Relaxed surfaces of MnGe7Te20GdBi7 (Cm)

Miller indices refer to the conventional cell with roughly a = 14.9 Å, b = 8.6 Å, c = 17.4 Å, beta = 90.2°. A slab's termination, or an adsorbate's site, needn't be the most stable one. Unless it was free, the lattice is the bulk crystal's, which may come from another functional.

A (001) slab (7 Bi, 1 Gd, 7 Ge, 1 Mn and 20 Te atoms, net moment 12 μB), relaxed in r2SCAN+rVV10 with the first 12 atoms held:
36
Lattice="8.5952 0 0 -4.2976 7.4734 0 0 0 29.8401" pbc="T T F"
Mn 0 0.019 13.268
Ge 4.298 0.175 13.257
Ge -2.1 3.872 13.268
Ge 2.1 3.872 13.268
Te 0 2.428 14.899
Te -2.192 6.232 14.904
Te 2.192 6.232 14.904
Te 4.298 2.474 14.952
Ge 2.163 1.392 16.623
Ge 6.433 1.392 16.623
Ge 4.298 5.171 16.607
Ge 0 5.06 16.685
Te 4.298 7.465 7.696
Te 4.298 0.069 7.798
Te 2.223 3.689 7.808
Te 6.372 3.689 7.808
Bi 0 2.56 9.427
Bi -2.147 6.243 9.415
Bi 2.147 6.243 9.415
Gd 4.298 2.469 9.756
Te 2.143 1.21 11.631
Te 6.452 1.21 11.631
Te 0 4.954 11.596
Te 4.298 4.988 11.646
Te -2.144 3.729 18.272
Te 2.144 3.729 18.272
Te 0 7.455 18.28
Te 4.298 7.466 18.293
Bi 4.298 2.519 20.419
Bi 0 2.55 20.385
Bi -2.155 6.277 20.392
Bi 2.155 6.277 20.392
Te 2.146 1.236 22.142
Te 6.449 1.236 22.142
Te 0 4.975 22.134
Te 4.298 4.965 22.142
